Relaxed structures from a DFT study of the (312) twin boundary in β-Sn

They can include metastable forms and reference structures, such as a clean host or a free molecule. Learned potentials proposed many of the starting structures, and made any amorphous part.

One form of the boundary (Sn48), relaxed in r2SCAN:
{"group": "P2_1/m", "cell": {"a": 4.455, "b": 29.496, "c": 10.46, "beta": 101.99}, "sites": [["Sn", "2e", 0.1138, 0.25, 0.8593], ["Sn", "2e", 0.128, 0.75, 0.8922], ["Sn", "4f", 0.0954, 0.1201, 0.6161], ["Sn", "4f", 0.123, 0.5007, 0.375], ["Sn", "4f", 0.1233, 0.6218, 0.1262], ["Sn", "4f", 0.1923, 0.1701, 0.2791], ["Sn", "4f", 0.2036, 0.585, 0.7966], ["Sn", "4f", 0.2133, 0.0398, 0.0448], ["Sn", "4f", 0.2313, 0.7006, 0.5515], ["Sn", "4f", 0.4423, 0.1682, 0.0275], ["Sn", "4f", 0.4585, 0.0406, 0.7931], ["Sn", "4f", 0.4609, 0.6971, 0.2982], ["Sn", "4f", 0.4801, 0.5822, 0.5534]]}

One form of the boundary (Sn48), relaxed in r2SCAN:
{"group": "P2_1/m", "cell": {"a": 4.455, "b": 29.496, "c": 10.46, "beta": 101.99}, "sites": [["Sn", "2e", 0.114, 0.75, 0.8595], ["Sn", "2e", 0.1279, 0.25, 0.8921], ["Sn", "4f", 0.0955, 0.6201, 0.616], ["Sn", "4f", 0.1228, 0.0007, 0.3749], ["Sn", "4f", 0.1232, 0.1219, 0.1262], ["Sn", "4f", 0.1928, 0.6701, 0.2791], ["Sn", "4f", 0.2036, 0.085, 0.7967], ["Sn", "4f", 0.2134, 0.5398, 0.0447], ["Sn", "4f", 0.2309, 0.2006, 0.5516], ["Sn", "4f", 0.4423, 0.6682, 0.0273], ["Sn", "4f", 0.4586, 0.5406, 0.793], ["Sn", "4f", 0.4608, 0.1971, 0.2984], ["Sn", "4f", 0.4799, 0.0822, 0.5534]]}

The cleaved cell (Sn48), relaxed in r2SCAN:
48
Lattice="4.4552 0 0 -2.1731 10.2318 0 0 0 42.4964" pbc="T T F"
Sn 1.812 9.847 7.038
Sn 2.648 4.491 7.287
Sn 1.199 7.045 7.758
Sn 1.853 0.547 8.82
Sn 0.429 3.205 8.807
Sn -0.839 6.237 9.742
Sn 2.178 8.888 10.052
Sn 3.191 2.134 11.145
Sn 1.491 4.656 11.272
Sn 0.308 8.133 12.419
Sn 0.934 0.539 12.52
Sn -0.198 3.926 13.689
Sn 2.568 6.471 13.696
Sn 1.447 9.796 14.804
Sn 2.017 2.185 14.891
Sn 0.946 5.673 16.099
Sn -0.8 8.184 16.164
Sn 3.203 3.957 17.246
Sn 0.304 1.309 17.26
Sn 0.398 9.96 18.631
Sn 2.043 7.379 18.696
Sn 1.406 3.054 19.522
Sn -0.153 5.656 19.644
Sn -1.347 9.122 21.033
Sn 3.659 1.439 21.09
Sn 1.427 3.107 22.625
Sn -0.175 5.662 22.568
Sn 0.387 9.962 23.434
Sn 2.046 7.414 23.466
Sn 0.326 1.293 24.833
Sn 3.207 3.901 24.975
Sn 0.977 5.706 25.977
Sn -0.849 8.123 26.071
Sn 1.412 9.856 27.25
Sn 1.895 2.123 27.332
Sn -0.311 3.892 28.369
Sn 2.507 6.415 28.515
Sn 0.315 8.154 29.611
Sn 0.79 0.385 29.749
Sn 3.088 2.227 30.762
Sn 1.188 4.542 31.078
Sn -0.893 6.438 32.027
Sn 1.833 8.876 32.32
Sn 1.772 0.449 33.332
Sn -0.094 2.778 33.457
Sn 2.084 4.683 34.111
Sn 0.583 7.234 34.577
Sn -1.616 8.965 35.459
